Relaxed structures from a DFT study of an N vacancy near the interface of Si3N4 on the polar faces of Al0.25Ga0.75N

They can include metastable forms and reference structures, such as a clean host or a free molecule. Learned potentials proposed many of the starting structures, and made any amorphous part.

A reaction's end (Al20Ga55H22N145Si50, charge +2), relaxed in r2SCAN:
292
Lattice="11.4786 0 0 -0.4415 11.4701 0 -0.3003 -0.2072 23.7841" pbc="T T T"
H 7.283 10.294 0.035
N 10.197 1.203 0.482
N 0.042 6.634 0.548
N 9.174 4.411 0.692
N 6.991 1.981 0.799
N 3.832 2.718 0.842
N 0.749 3.528 0.841
N 6.091 5.03 0.781
N 2.127 8.9 0.847
N 10.562 9.68 0.83
N 4.302 11.084 0.785
N 8.305 7.37 0.936
N 5.248 8.044 0.924
N 1.636 0.417 0.952
N 3.103 5.809 0.965
N 7.47 10.419 1.02
Ga 8.744 2.5 1.243
Ga 10.14 7.858 1.339
Al 9.251 10.968 1.318
Ga 6.537 0.275 1.422
Ga 3.359 0.896 1.437
Al 0.406 1.682 1.351
Ga 5.687 3.191 1.401
Ga 10.952 4.876 1.406
Ga 1.79 7.052 1.376
Al 0.839 10.188 1.414
Ga 2.578 4.098 1.457
Ga 7.836 5.572 1.458
Al 4.767 6.272 1.46
Ga 3.904 9.332 1.498
Ga 6.989 8.63 1.558
N 9.229 10.931 3.245
N 0.359 1.754 3.272
N 8.793 2.515 3.261
N 10.965 4.846 3.325
N 10.101 7.839 3.308
N 0.86 10.073 3.331
N 6.531 0.199 3.377
N 3.493 0.952 3.386
N 5.663 3.321 3.366
N 2.576 4.053 3.407
N 7.828 5.547 3.387
N 4.829 6.328 3.389
N 1.733 7.111 3.382
N 3.9 9.316 3.429
N 6.953 8.608 3.472
Ga 1.685 0.443 3.907
Ga 10.101 1.239 3.932
Ga 6.998 2.009 3.916
Al 3.041 5.826 3.914
Ga 10.549 9.643 3.933
Ga 3.901 2.751 3.979
Ga 0.807 3.515 3.957
Ga 9.203 4.284 3.954
Al 6.09 5.053 3.98
Ga -0.032 6.61 3.996
Ga 8.336 7.339 3.988
Al 5.219 8.078 4.021
Al 2.139 8.854 3.993
Ga 7.457 10.43 3.971
Ga 4.345 11.141 4.027
N 2.997 5.838 5.849
N 1.696 0.453 5.891
N 10.104 1.219 5.892
N 6.989 1.947 5.895
N 3.894 2.744 5.928
N 0.78 3.537 5.919
N 9.252 4.297 5.923
N 6.115 5.038 5.879
N 8.339 7.353 5.948
N 5.2 8.128 5.914
N 2.168 8.847 5.902
N 10.539 9.635 5.903
N 7.424 10.443 5.94
N -0.033 6.56 5.965
N 4.37 11.125 5.986
Al 6.544 0.208 6.518
Ga 0.392 1.732 6.542
Ga 8.76 2.482 6.488
Ga 5.668 3.241 6.512
Ga 2.573 4.045 6.511
Al 10.993 4.793 6.508
Ga 7.876 5.552 6.506
Ga 4.768 6.313 6.502
Al 1.728 7.092 6.484
Ga 10.113 7.865 6.55
Ga 6.981 8.636 6.514
Al 3.893 9.367 6.516
Ga 0.841 10.141 6.536
Ga 9.216 10.913 6.526
Ga 3.455 0.958 6.55
N 6.535 0.209 8.43
N 8.758 2.477 8.437
N 11.012 4.777 8.412
N 1.735 7.091 8.385
N 3.921 9.326 8.413
N 3.427 0.99 8.523
N 0.427 1.69 8.525
N 5.63 3.262 8.476
N 2.619 3.999 8.485
N 7.832 5.551 8.494
N 4.82 6.308 8.467
N 6.958 8.609 8.509
N 0.855 10.182 8.525
N 9.219 10.909 8.489
N 10.095 7.895 8.556
Ga 9.232 4.268 8.97
Al 6.07 5.008 9.01
Ga -0.011 6.573 9.003
Ga 8.309 7.347 9.031
Al 5.2 8.076 9.008
Ga 10.102 1.229 9.087
Ga 6.979 1.99 9.075
Al 3.9 2.741 9.092
Ga 0.86 3.497 9.122
Ga 3.024 5.801 9.088
Ga 2.16 8.85 9.11
Ga 7.434 10.43 9.058
Ga 4.31 11.129 9.059
Al 1.73 0.448 9.159
Ga 10.574 9.719 9.164
N 9.245 4.243 10.894
N 6.067 4.96 10.9
N 0.018 6.608 10.949
N 5.178 8.071 10.899
N 10.091 1.272 11.035
N 3.894 2.745 11
N 2.973 5.829 11.046
N 7.44 10.445 11.027
N 4.271 11.037 11.009
N 1.7 0.446 11.089
N 7.044 1.982 11.059
N 0.829 3.479 11.136
N 2.177 8.792 11.092
N 8.356 7.362 11.219
N 10.582 9.777 11.228
Ga 7.824 5.387 11.409
Ga 10.987 4.831 11.515
Ga 10.248 7.936 11.46
Ga 6.862 8.709 11.496
Ga 6.456 0.187 11.595
Al 8.808 2.528 11.558
Ga 5.645 3.192 11.638
Ga 4.78 6.26 11.573
Al 3.917 9.266 11.615
Ga 3.48 0.958 11.716
Al 0.366 1.69 11.654
Al 1.698 7.054 11.695
Ga 2.611 4.041 11.79
Ga 9.136 11.04 11.758
Ga 0.992 10.138 11.879
Si 8.274 7.258 13.121
H 0.234 1.472 13.229
H 3.716 1.099 13.291
N 8.041 5.626 13.326
N 6.119 -0.008 13.431
N 8.995 2.91 13.357
N 10.766 5.231 13.443
N 6.968 8.285 13.4
N 5.044 6.101 13.465
N 9.934 7.813 13.493
N 1.37 7.16 13.574
N 4.087 8.678 13.569
N 5.572 3.132 13.732
N 2.944 4.3 13.659
N 9.056 -0.016 13.79
N 1.594 9.819 13.822
H 6.543 3.389 13.944
Si 9.148 4.521 13.905
H -0.042 4.556 13.885
H 9.976 8.755 13.889
H 4.28 9.617 13.96
Si 5.518 7.602 14.082
Si 4.547 4.654 14.224
Si -0.196 6.792 14.175
H 0.437 2.653 14.287
Si 2.416 8.338 14.34
H 9.358 10.994 14.364
Si 5.628 1.333 14.465
Si 6.993 11.187 14.489
Si 8.87 1.713 14.56
N 0.528 3.419 14.968
N 7.292 1.387 15.133
Si 2.156 3.916 15.124
Si 0.937 10.597 15.128
N 1.536 0.799 15.387
N 10.7 10.605 15.539
N 9.177 4.309 15.568
N 3.357 2.752 15.707
N 4.689 0.465 15.776
N 10.116 1.824 15.765
N 5.834 7.646 15.777
N 6.692 10.165 15.795
N 4.676 4.862 15.946
N 10.987 6.854 15.876
Si 10.605 3.457 16.022
N 2.893 8.031 15.999
Si -0.089 0.787 16.15
Si 3.038 1.187 16.155
H 9.011 5.095 16.185
N 1.897 5.29 16.239
Si 7.217 8.588 16.335
Si 9.654 7.693 16.783
Si 4.472 7.922 16.763
N 1.33 9.992 16.751
Si 5.324 10.858 16.79
H 6.421 2.111 16.942
Si 4.516 3.372 16.852
Si 0.442 5.787 17.018
Si 3.402 5.429 17.055
Si -0.316 10.186 17.185
N 4.303 9.566 17.382
N 11.03 4.243 17.451
Si 2.567 9.144 17.467
N 5.679 2.39 17.586
H 6.762 6.051 17.734
N 2.604 1.365 17.795
N 10.308 8.94 17.833
N -0.125 0.309 17.865
N 9.328 6.47 17.931
N 6.865 0.138 18.038
N 3.452 4.03 18.046
N 4.07 6.713 17.956
N 7.099 8.783 18.046
H 2.097 0.609 18.23
N 0.574 6.778 18.437
H 8.735 2.136 18.526
Si 7.885 5.993 18.683
Si 2.655 2.75 18.801
Si 7.378 10.382 18.769
Si 10.043 3.897 18.912
Si 5.905 1.29 19.016
N 9.654 2.213 18.957
N 8.339 4.43 19.203
Si 10.531 6.541 19.216
N 2.118 8.855 19.192
Si 10.372 0.698 19.286
N 8.979 10.697 19.383
Si 10.102 9.321 19.537
Si 6.501 8.139 19.61
Si 4.27 6.289 19.688
N 4.97 -0.051 19.807
N 1.273 3.039 19.818
Si 1.588 7.28 19.8
N 10.91 5.002 19.918
N 3.797 2.323 19.985
N 5.415 4.912 20.024
N 2.548 5.872 20.113
N 7.482 6.863 20.138
N 4.887 7.938 20.136
N 6.388 2.482 20.239
N 9.876 7.787 20.18
N 6.635 9.773 20.194
Si 7.103 4.044 20.314
N 2.138 0.331 20.362
Si 1.722 10.075 20.444
Si 1.106 4.667 20.465
N -0.025 9.898 20.473
Si 4.883 3.384 20.624
Si 3.77 0.758 20.655
Si 4.775 9.751 20.673
Si 1.124 1.608 20.915
N 10.986 0.947 21.002
H -0.375 10.719 20.988
Si 8.685 7.382 21.349
N 0.694 7.379 21.417
H 0.16 8.248 21.387
N 3.134 9.89 21.538
Si 7.254 10.112 21.796
N 8.36 0.299 22.024
N 7.344 4.323 22.047
N 0.762 4.838 22.178
N 9.541 6.038 22.229
N 8.202 8.763 22.193
N 4.068 0.953 22.334
N 4.503 3.66 22.28
N 5.524 10.161 22.275
H 7.557 0.848 22.357
Si 9.802 1.265 22.383
N 1.665 2.308 22.398
N 10.103 3.044 22.384
H 5.473 6.151 22.408
Si -0.169 6.252 22.508
Si 8.954 4.411 22.7
Si 5.762 4.759 22.811
Si 4.043 10.84 22.82
Si 3.419 2.423 22.905
Si 0.366 3.36 22.9
H 1.903 8.674 23.609
H 10.207 9.448 23.59
H 7.943 7.319 23.71
H 4.982 7.894 23.687

A reaction's end (Al20Ga55H22N145Si50, charge +2), relaxed in r2SCAN:
292
Lattice="11.4786 0 0 -0.4415 11.4701 0 -0.3003 -0.2072 23.7841" pbc="T T T"
H 7.284 10.291 0.037
N 10.197 1.206 0.483
N 0.042 6.636 0.548
N 9.174 4.413 0.692
N 6.991 1.982 0.799
N 3.832 2.72 0.842
N 0.75 3.53 0.841
N 6.091 5.03 0.783
N 2.128 8.901 0.847
N 10.563 9.681 0.83
N 4.3 11.087 0.787
N 8.304 7.371 0.938
N 5.248 8.046 0.926
N 1.636 0.419 0.95
N 3.104 5.81 0.966
N 7.47 10.419 1.022
Ga 8.744 2.501 1.244
Ga 10.14 7.859 1.339
Al 9.251 10.969 1.319
Ga 6.537 0.275 1.424
Ga 3.358 0.898 1.439
Al 0.406 1.684 1.351
Ga 5.687 3.191 1.402
Ga 10.952 4.877 1.405
Ga 1.79 7.053 1.375
Al 0.84 10.189 1.413
Ga 2.578 4.1 1.458
Ga 7.836 5.572 1.459
Al 4.767 6.273 1.461
Ga 3.904 9.333 1.499
Ga 6.989 8.63 1.561
N 9.23 10.93 3.245
N 0.361 1.753 3.271
N 8.794 2.513 3.26
N 10.966 4.845 3.324
N 10.101 7.838 3.307
N 0.861 10.072 3.33
N 6.532 0.197 3.379
N 3.493 0.95 3.388
N 5.664 3.319 3.367
N 2.577 4.052 3.408
N 7.829 5.545 3.388
N 4.83 6.327 3.391
N 1.734 7.11 3.38
N 3.902 9.315 3.431
N 6.954 8.606 3.474
Ga 1.686 0.442 3.909
Ga 10.103 1.238 3.933
Ga 7 2.006 3.917
Al 3.041 5.824 3.913
Ga 10.551 9.642 3.932
Ga 3.902 2.749 3.98
Ga 0.808 3.513 3.958
Ga 9.204 4.282 3.954
Al 6.091 5.051 3.981
Ga -0.031 6.608 3.994
Ga 8.336 7.338 3.989
Al 5.221 8.076 4.023
Al 2.14 8.853 3.993
Ga 7.458 10.428 3.973
Ga 4.346 11.14 4.029
N 2.997 5.834 5.848
N 1.698 0.45 5.892
N 10.106 1.215 5.892
N 6.991 1.941 5.896
N 3.894 2.739 5.929
N 0.78 3.533 5.919
N 9.253 4.291 5.921
N 6.115 5.032 5.879
N 8.339 7.349 5.948
N 5.203 8.124 5.918
N 2.17 8.844 5.902
N 10.542 9.633 5.9
N 7.426 10.437 5.944
N -0.031 6.555 5.96
N 4.372 11.121 5.989
Al 6.547 0.202 6.521
Ga 0.394 1.728 6.545
Ga 8.763 2.476 6.489
Ga 5.669 3.234 6.511
Ga 2.573 4.04 6.511
Al 10.995 4.79 6.507
Ga 7.878 5.546 6.504
Ga 4.767 6.307 6.498
Al 1.728 7.089 6.482
Ga 10.117 7.862 6.546
Ga 6.985 8.63 6.519
Al 3.893 9.363 6.518
Ga 0.842 10.138 6.538
Ga 9.22 10.908 6.527
Ga 3.457 0.953 6.553
N 6.539 0.199 8.436
N 8.761 2.467 8.438
N 11.014 4.774 8.408
N 1.735 7.088 8.381
N 3.923 9.322 8.416
N 3.432 0.982 8.528
N 0.43 1.684 8.529
N 5.631 3.251 8.474
N 2.619 3.992 8.485
N 7.834 5.54 8.488
N 4.817 6.298 8.464
N 10.1 7.891 8.539
N 6.962 8.599 8.525
N 0.859 10.179 8.524
N 9.224 10.902 8.488
Ga 9.236 4.259 8.968
Al 6.071 4.999 8.998
Ga -0.013 6.573 9.007
Ga 8.328 7.331 9.03
Al 5.195 8.064 8.998
Ga 10.106 1.22 9.092
Ga 6.983 1.983 9.076
Al 3.899 2.735 9.092
Ga 0.857 3.494 9.123
Ga 3.017 5.796 9.084
Ga 2.157 8.845 9.111
Ga 7.445 10.428 9.058
Ga 4.315 11.122 9.066
Al 1.732 0.442 9.165
Ga 10.578 9.707 9.169
N 9.244 4.233 10.889
N 6.057 4.944 10.887
N 0.016 6.609 10.939
N 5.172 8.052 10.898
N 10.094 1.259 11.04
N 3.893 2.739 11.001
N 2.965 5.823 11.044
N 7.452 10.424 11.046
N 4.283 11.027 11.023
N 1.713 0.447 11.102
N 7.048 1.969 11.06
N 0.824 3.478 11.134
N 2.179 8.788 11.093
N 8.338 7.341 11.196
N 10.597 9.785 11.203
Ga 7.814 5.365 11.397
Ga 6.887 8.66 11.384
Ga 10.984 4.839 11.524
Ga 10.284 7.953 11.543
Ga 6.471 0.173 11.608
Al 8.814 2.518 11.558
Ga 5.647 3.18 11.63
Ga 4.77 6.237 11.551
Al 3.915 9.255 11.614
Ga 3.492 0.954 11.717
Al 0.368 1.69 11.659
Al 1.688 7.051 11.7
Ga 2.601 4.035 11.787
Ga 9.159 11.024 11.776
Ga 0.99 10.135 11.887
Si 8.392 7.206 13.093
H 0.239 1.481 13.234
H 3.799 1.118 13.3
N 8 5.601 13.315
N 6.145 -0.003 13.448
N 8.997 2.908 13.353
N 10.762 5.217 13.445
N 5.047 6.07 13.447
N 6.958 8.217 13.379
N 9.92 7.801 13.451
N 1.34 7.172 13.568
N 4.075 8.656 13.572
N 5.57 3.132 13.724
N 2.936 4.292 13.658
N 9.059 -0.002 13.817
N 1.604 9.839 13.825
H 6.539 3.392 13.941
Si 9.145 4.523 13.892
H -0.045 4.556 13.886
H 7.19 9.064 13.89
H 4.268 9.588 13.978
Si -0.274 6.854 14.138
Si 5.442 7.546 14.108
Si 4.539 4.626 14.222
H 0.433 2.658 14.299
Si 2.377 8.336 14.34
Si 5.594 1.341 14.45
H 9.361 10.989 14.383
Si 7.005 11.269 14.537
Si 8.877 1.741 14.576
N 0.529 3.414 14.989
Si 2.15 3.923 15.129
Si 0.918 10.609 15.125
N 7.283 1.435 15.153
N 1.539 0.81 15.387
N 9.165 4.314 15.56
N 10.692 10.643 15.553
N 3.365 2.757 15.705
N 4.684 0.464 15.773
N 10.111 1.842 15.786
N 5.825 7.662 15.775
N 6.707 10.154 15.772
N 4.675 4.868 15.94
N 10.971 6.866 15.866
Si 10.598 3.476 16.027
N 2.884 8.037 15.998
Si -0.084 0.811 16.161
Si 3.035 1.193 16.155
H 8.988 5.101 16.172
N 1.895 5.298 16.24
Si 7.23 8.579 16.37
N 1.318 9.999 16.748
Si 9.659 7.702 16.773
Si 4.458 7.93 16.769
Si 5.311 10.857 16.786
H 6.418 2.114 16.934
Si 4.518 3.379 16.854
Si 0.432 5.808 17.002
Si 3.398 5.433 17.055
Si -0.328 10.206 17.183
N 4.294 9.571 17.381
N 11.021 4.264 17.451
Si 2.551 9.152 17.465
N 5.678 2.392 17.583
H 6.759 6.066 17.738
N 2.604 1.373 17.795
N 10.295 8.956 17.828
N -0.12 0.328 17.878
N 9.322 6.486 17.931
N 6.857 0.134 18.026
N 3.454 4.036 18.046
N 4.071 6.716 17.955
N 7.083 8.789 18.061
H 2.082 0.622 18.222
N 0.569 6.793 18.43
H 8.735 2.151 18.528
Si 7.884 6.005 18.686
Si 2.654 2.757 18.802
Si 7.372 10.39 18.777
Si 10.041 3.912 18.912
Si 5.9 1.295 19.011
N 9.65 2.227 18.965
N 8.336 4.442 19.202
Si 10.529 6.553 19.212
N 2.116 8.864 19.192
Si 10.369 0.711 19.291
N 8.973 10.709 19.383
Si 10.097 9.331 19.533
Si 6.495 8.145 19.627
Si 4.266 6.293 19.69
N 4.968 -0.045 19.806
N 1.272 3.046 19.818
Si 1.582 7.288 19.796
N 10.908 5.016 19.918
N 3.797 2.328 19.985
N 5.412 4.918 20.024
N 2.543 5.88 20.108
N 7.479 6.87 20.144
N 4.881 7.943 20.141
N 6.388 2.488 20.233
N 9.873 7.797 20.18
N 6.63 9.782 20.201
Si 7.103 4.05 20.312
N 2.136 0.338 20.362
Si 1.718 10.082 20.442
Si 1.103 4.675 20.464
N -0.028 9.906 20.47
Si 4.883 3.389 20.624
Si 3.768 0.763 20.656
Si 4.77 9.758 20.677
Si 1.122 1.615 20.915
N 10.984 0.953 21.006
H -0.378 10.727 20.985
N 0.691 7.386 21.415
Si 8.686 7.391 21.352
H 0.156 8.254 21.385
N 3.13 9.898 21.538
Si 7.251 10.121 21.802
N 8.357 0.307 22.028
N 7.343 4.327 22.047
N 0.762 4.844 22.177
N 9.54 6.045 22.23
N 8.199 8.771 22.196
N 4.067 0.959 22.334
N 4.503 3.663 22.28
N 5.519 10.167 22.279
H 7.555 0.857 22.363
Si 9.801 1.271 22.386
N 1.666 2.315 22.398
N 10.103 3.05 22.385
H 5.474 6.154 22.41
Si -0.17 6.257 22.507
Si 8.953 4.416 22.701
Si 5.762 4.762 22.813
Si 4.039 10.846 22.823
Si 3.418 2.427 22.906
Si 0.366 3.366 22.9
H 1.905 8.675 23.609
H 10.207 9.45 23.59
H 7.941 7.319 23.711
H 4.982 7.895 23.688

A reaction's end (Al20Ga55H22N145Si50, charge +2), relaxed in r2SCAN:
292
Lattice="11.4786 0 0 -0.4415 11.4701 0 -0.3003 -0.2072 23.7841" pbc="T T T"
H 7.281 10.301 0.027
N 10.198 1.201 0.477
N 0.044 6.633 0.544
N 9.174 4.411 0.688
N 6.992 1.981 0.788
N 3.835 2.717 0.838
N 0.751 3.525 0.841
N 6.092 5.029 0.776
N 2.128 8.899 0.844
N 10.564 9.68 0.825
N 4.306 11.081 0.78
N 1.637 0.416 0.941
N 8.306 7.369 0.93
N 5.248 8.043 0.919
N 3.104 5.808 0.951
N 7.471 10.419 1.012
Ga 8.741 2.5 1.248
Ga 10.141 7.859 1.34
Al 9.252 10.966 1.319
Ga 6.541 0.276 1.426
Ga 3.359 0.894 1.438
Al 0.408 1.679 1.353
Ga 5.691 3.189 1.404
Ga 10.952 4.873 1.408
Ga 1.794 7.051 1.378
Al 0.841 10.188 1.413
Ga 2.581 4.099 1.458
Ga 7.836 5.572 1.458
Al 4.766 6.271 1.459
Ga 3.904 9.33 1.498
Ga 6.989 8.63 1.555
N 9.228 10.932 3.24
N 0.359 1.753 3.269
N 8.792 2.515 3.257
N 10.964 4.846 3.321
N 10.101 7.84 3.302
N 0.86 10.074 3.327
N 6.531 0.2 3.374
N 3.492 0.952 3.383
N 5.663 3.321 3.363
N 2.576 4.055 3.404
N 7.827 5.547 3.382
N 4.827 6.328 3.384
N 1.733 7.111 3.377
N 3.9 9.317 3.426
N 6.952 8.608 3.464
Ga 1.685 0.443 3.912
Ga 10.101 1.239 3.935
Ga 6.998 2.009 3.922
Al 3.041 5.827 3.92
Ga 10.549 9.644 3.934
Ga 3.901 2.751 3.98
Ga 0.806 3.515 3.959
Ga 9.201 4.286 3.957
Al 6.09 5.055 3.982
Ga -0.034 6.61 3.996
Ga 8.334 7.34 3.988
Al 5.22 8.078 4.021
Al 2.138 8.855 3.993
Ga 7.456 10.429 3.974
Ga 4.344 11.141 4.029
N 2.995 5.84 5.849
N 1.693 0.455 5.89
N 10.101 1.22 5.89
N 6.988 1.948 5.896
N 3.892 2.746 5.925
N 0.776 3.539 5.917
N 9.249 4.299 5.919
N 6.113 5.04 5.877
N 8.336 7.355 5.938
N 5.199 8.129 5.91
N 2.166 8.849 5.899
N 10.537 9.638 5.897
N 7.422 10.443 5.937
N -0.036 6.561 5.958
N 4.368 11.126 5.984
Al 6.544 0.207 6.521
Ga 0.388 1.733 6.546
Ga 8.76 2.485 6.492
Ga 5.667 3.244 6.513
Ga 2.57 4.046 6.512
Al 10.989 4.797 6.511
Ga 7.875 5.558 6.512
Ga 4.766 6.316 6.504
Al 1.722 7.094 6.486
Ga 6.982 8.634 6.521
Al 3.892 9.366 6.517
Ga 0.836 10.142 6.54
Ga 9.214 10.912 6.531
Ga 3.452 0.959 6.551
Ga 10.108 7.867 6.552
N 6.533 0.208 8.431
N 8.756 2.48 8.438
N 11.005 4.783 8.411
N 1.726 7.095 8.382
N 3.919 9.326 8.412
N 3.422 0.994 8.521
N 0.422 1.693 8.526
N 5.627 3.266 8.474
N 2.613 4.002 8.481
N 7.83 5.558 8.489
N 4.815 6.312 8.467
N 10.089 7.899 8.535
N 6.957 8.607 8.506
N 0.851 10.187 8.523
N 9.216 10.908 8.489
Ga 9.224 4.276 8.977
Al 6.073 5.014 9.007
Ga -0.025 6.586 9.012
Al 5.203 8.08 9.013
Ga 10.096 1.227 9.092
Ga 6.978 1.993 9.071
Al 3.895 2.746 9.088
Ga 0.85 3.504 9.121
Ga 3.015 5.806 9.082
Ga 8.314 7.353 9.071
Ga 2.154 8.854 9.108
Ga 7.433 10.423 9.063
Ga 4.305 11.13 9.053
Al 1.724 0.451 9.162
Ga 10.569 9.708 9.173
N 9.23 4.252 10.9
N 6.063 4.966 10.895
N 0.004 6.621 10.945
N 5.177 8.076 10.906
N 10.083 1.271 11.04
N 3.889 2.751 10.995
N 2.962 5.833 11.039
N 7.436 10.437 11.033
N 4.261 11.042 11.002
N 1.7 0.456 11.099
N 7.039 1.982 11.054
N 0.819 3.486 11.13
N 2.171 8.799 11.088
N 8.337 7.368 11.183
N 10.582 9.781 11.208
Ga 7.817 5.417 11.424
Ga 10.976 4.847 11.515
Ga 6.876 8.69 11.515
Ga 6.455 0.183 11.574
Al 8.801 2.534 11.557
Ga 5.645 3.201 11.621
Ga 4.77 6.26 11.555
Ga 10.243 7.948 11.564
Al 3.909 9.269 11.608
Ga 3.482 0.966 11.704
Al 0.357 1.699 11.653
Al 1.684 7.06 11.684
Ga 2.598 4.047 11.777
Ga 9.14 11.026 11.758
Ga 0.971 10.138 11.873
H 0.229 1.498 13.231
Si 8.332 7.265 13.174
H 3.789 1.136 13.294
N 8.007 5.622 13.339
N 6.09 -0.014 13.406
N 8.98 2.908 13.36
N 10.77 5.205 13.444
N 6.969 8.265 13.427
N 5.016 6.094 13.452
N 9.919 7.787 13.487
N 1.352 7.168 13.556
N 4.066 8.674 13.569
N 5.562 3.138 13.713
N 2.936 4.284 13.653
N 9.034 -0.015 13.796
N 1.585 9.837 13.823
H 6.534 3.388 13.932
H -0.038 4.541 13.875
Si 9.139 4.527 13.89
Si 5.497 7.593 14.044
H 4.263 9.613 13.958
Si -0.258 6.838 14.108
Si 4.541 4.643 14.208
H 0.426 2.655 14.288
Si 2.38 8.341 14.322
Si 5.575 1.334 14.418
H 9.322 10.955 14.352
Si 6.961 11.209 14.456
Si 8.845 1.712 14.556
N 0.529 3.398 14.994
N 7.254 1.391 15.108
Si 2.156 3.899 15.114
Si 0.905 10.612 15.116
N 1.517 0.816 15.375
N 9.175 4.329 15.564
N 10.682 10.638 15.569
N 3.361 2.745 15.702
N 4.656 0.463 15.763
N 10.081 1.836 15.776
N 5.765 7.631 15.767
N 6.614 10.204 15.772
N 4.694 4.848 15.936
N -0.412 6.827 15.866
Si 10.588 3.464 16.015
N 2.839 8.039 16.002
H 8.566 8.127 15.963
Si -0.105 0.819 16.142
Si 3.017 1.185 16.143
H 9.012 5.125 16.165
N 1.926 5.261 16.244
Si 6.99 8.666 16.338
Si 4.531 3.355 16.836
Si 4.399 7.912 16.755
N 1.327 10.035 16.755
Si 5.268 10.895 16.789
H 6.427 2.087 16.922
Si 9.942 7.639 16.875
Si 0.484 5.733 17.023
Si 3.428 5.401 17.05
Si -0.307 10.247 17.195
N 4.284 9.565 17.377
N 11.031 4.23 17.454
Si 2.54 9.163 17.465
N 5.692 2.376 17.573
H 6.79 6.065 17.698
N 2.605 1.358 17.79
N 10.353 8.97 17.848
N -0.124 0.352 17.879
N 9.36 6.481 17.937
N 6.856 0.136 18.03
N 3.481 4.014 18.046
N 4.06 6.702 17.95
N 7.116 8.783 18.018
H 2.087 0.61 18.224
N 0.574 6.759 18.435
H 8.723 2.138 18.531
Si 7.899 6.006 18.663
Si 2.672 2.74 18.794
Si 7.382 10.394 18.759
Si 10.042 3.889 18.911
Si 5.902 1.298 19.013
N 9.632 2.216 18.98
N 8.347 4.447 19.189
N 2.1 8.856 19.191
Si 10.37 0.711 19.297
Si 10.553 6.513 19.258
N 8.986 10.695 19.374
Si 6.5 8.138 19.603
Si 10.111 9.329 19.565
Si 4.273 6.28 19.68
N 4.975 -0.057 19.802
N 1.298 3.034 19.82
Si 1.595 7.276 19.799
N 10.92 4.975 19.928
N 3.826 2.308 19.967
N 5.422 4.913 20.015
N 2.553 5.866 20.11
N 7.494 6.872 20.114
N 4.888 7.936 20.119
N 6.404 2.489 20.229
N 9.887 7.783 20.179
N 6.642 9.768 20.176
Si 7.111 4.054 20.305
N 2.143 0.328 20.361
Si 1.125 4.655 20.475
N -0.024 9.901 20.503
Si 1.724 10.074 20.452
Si 4.895 3.382 20.618
Si 3.776 0.75 20.653
Si 4.776 9.753 20.665
Si 1.131 1.606 20.915
N 10.99 0.949 21.003
H -0.369 10.732 21.006
Si 8.691 7.381 21.347
N 0.697 7.367 21.407
H 0.17 8.241 21.387
N 3.139 9.886 21.534
Si 7.257 10.114 21.786
N 8.363 0.299 22.013
N 7.348 4.332 22.038
N 0.77 4.834 22.181
N 9.546 6.036 22.22
N 8.207 8.765 22.176
H 7.56 0.846 22.346
N 4.075 0.951 22.329
N 4.506 3.657 22.27
N 5.528 10.16 22.26
Si 9.803 1.266 22.39
N 1.672 2.307 22.396
N 10.107 3.044 22.382
H 5.473 6.147 22.399
Si -0.163 6.246 22.515
Si 8.956 4.409 22.7
Si 5.763 4.758 22.81
Si 4.05 10.838 22.821
Si 3.425 2.42 22.905
Si 0.37 3.355 22.904
H 1.905 8.673 23.607
H 10.212 9.45 23.585
H 7.942 7.311 23.703
H 4.979 7.889 23.682
